Relaxed point defects in RuSi2 (Cmce)

Each is one defect in a periodic cell, named by the atoms that it adds and removes. Nearby atoms may have rearranged, and its site needn't be the most stable one. Unless it was free, the lattice is the bulk crystal's, which may come from another functional.

One interstitial N atom (NRu24Si48, net moment 1 μB), relaxed in r2SCAN with the lattice free:
73
Lattice="-10.1623 0.0311 0.0287 -15.2079 -4.0113 -8.1606 15.2094 -4.0945 16.3593" pbc="T T T"
Si -21.604 -4.404 -6.297
Si -19.016 -4.415 -6.31
Si -16.523 -4.437 -5.898
Si -13.95 -4.428 -5.923
Si -13.963 -2.249 -4.559
Ru -18.124 -4.004 -4.053
Ru -12.346 -4.036 -4.075
Si -11.409 -1.821 -3.629
Si -8.839 -1.789 -3.624
Ru -15.246 -1.505 -2.555
Si -16.536 -3.611 -2.207
Si -13.957 -3.623 -2.234
Si -11.45 -3.612 -1.82
Si -8.865 -3.62 -1.829
Ru -15.249 -5.549 -1.473
Ru -10.138 -1.518 -1.479
Si -11.466 -5.831 -0.433
Si -8.867 -5.831 -0.443
Si -6.398 -1.789 -0.448
Si -3.802 -1.847 -0.408
Ru -13.063 -4.03 0.021
Ru -7.273 -4.03 0.016
Ru -8.002 0.01 0.028
Ru -2.188 -0.033 0
Si -11.454 -2.23 0.472
Si -8.869 -2.231 0.485
Ru -5.107 -2.506 1.514
Si -11.451 -4.433 1.86
Si -8.883 -4.434 1.86
Si -3.81 -4.422 2.221
Si -6.391 -4.447 2.271
Ru -5.102 -6.544 2.603
Ru -0.018 -2.524 2.588
Si -11.399 -6.295 3.646
Si -8.837 -6.273 3.665
Si -6.406 -2.226 3.657
Si -3.808 -2.228 3.656
Ru -8.005 -4.02 4.109
Ru -2.19 -4.03 4.071
Si -3.6 -5.891 4.294
Si 1.264 -1.818 4.548
Si -6.386 -5.811 4.583
Si -1.32 -1.798 4.553
Ru -10.162 -5.557 5.616
Ru -5.118 -1.494 5.608
N -3.681 -6.323 5.934
Si -3.854 -3.587 5.944
Si -6.427 -3.593 5.962
Si -1.335 -3.661 6.349
Si 1.249 -3.642 6.345
Ru -5.232 -5.471 6.781
Si -1.371 -5.872 7.705
Si 1.259 -5.871 7.741
Ru -2.937 -4.025 8.213
Ru 2.829 -4.044 8.202
Si 1.24 -2.254 8.647
Si -1.345 -2.235 8.641
Si -6.423 -6.282 8.679
Si -3.83 -6.29 8.692
Ru -0.06 -6.588 9.681
Ru 5.053 -2.533 9.686
Si -1.328 -4.463 10.035
Si 1.233 -4.483 10.009
Si 3.782 -4.51 10.405
Si 6.348 -4.482 10.437
Ru 5.076 -6.61 10.782
Si -1.331 -6.296 11.828
Ru 2.233 -4.185 12.195
Ru 7.958 -4.074 12.28
Si 3.838 -3.677 14.101
Si 6.369 -3.661 14.127
Si 11.635 -3.973 14.463
Si 8.849 -3.656 14.555

One interstitial F atom (FRu24Si48, net moment 1 μB), relaxed in r2SCAN with the lattice free:
73
Lattice="-10.1519 0.0101 0.0101 -15.2157 -4.0392 -8.1806 15.2155 -4.0703 16.3768" pbc="T T T"
Si -21.597 -4.437 -6.338
Si -19.031 -4.449 -6.346
Si -16.519 -4.446 -5.938
Si -13.94 -4.432 -5.925
Ru -18.114 -4.098 -4.116
Ru -12.327 -4.026 -4.085
Ru -15.2 -1.504 -2.59
Si -16.475 -3.649 -2.256
Si -13.913 -3.618 -2.242
F -8.172 -1.915 -2.233
Si -8.806 -3.826 -1.82
Si -11.403 -3.601 -1.828
Ru -15.213 -5.566 -1.491
Ru -10.267 -1.46 -1.41
Si -11.461 -5.838 -0.456
Si -3.787 -1.796 -0.456
Si -8.868 -5.883 -0.428
Si -6.367 -1.79 -0.446
Ru -7.263 -4.052 0.003
Ru -13.049 -4.034 0.012
Si -11.484 -2.22 0.485
Si -8.887 -2.226 0.488
Ru -5.098 -2.52 1.495
Si -8.872 -4.44 1.847
Si -11.45 -4.441 1.853
Si -3.795 -4.452 2.248
Si -6.371 -4.455 2.259
Ru -5.073 -6.554 2.591
Ru -0.003 -2.516 2.597
Si -11.456 -6.275 3.647
Si -8.867 -6.256 3.638
Si -3.806 -2.263 3.625
Si -6.39 -2.23 3.626
Ru -2.192 -4.052 4.095
Ru -7.98 -4.024 4.099
Si -1.298 -1.817 4.543
Si -3.786 -5.854 4.552
Si -6.375 -5.826 4.55
Si 1.294 -1.793 4.55
Ru -10.169 -5.54 5.603
Ru -5.11 -1.554 5.592
Si -6.384 -3.638 5.946
Si -3.805 -3.648 5.928
Si -1.3 -3.623 6.347
Si 1.279 -3.628 6.344
Ru -5.09 -5.574 6.69
Si -1.314 -5.85 7.734
Si 1.28 -5.834 7.746
Ru -7.986 -8.064 8.216
Ru -2.223 -8.083 8.206
Ru -2.907 -4.046 8.183
Ru 2.876 -4.04 8.19
Si -6.39 -6.278 8.644
Si -3.804 -6.291 8.645
Si -1.3 -2.237 8.642
Si 1.287 -2.237 8.651
Ru -0.018 -6.56 9.702
Ru 5.046 -2.51 9.685
Si 1.276 -4.451 10.038
Si -1.291 -4.442 10.02
Si 3.768 -4.457 10.442
Si 6.342 -4.424 10.397
Ru 5.045 -6.568 10.767
Si -1.266 -6.297 11.832
Si 1.314 -6.288 11.836
Ru 7.959 -4.001 12.23
Ru 2.177 -4.043 12.285
Si 6.487 -5.849 12.496
Si 3.815 -5.841 12.775
Si 3.75 -3.625 14.135
Si 6.302 -3.553 14.125
Si 8.835 -3.646 14.524
Si 11.414 -3.64 14.531
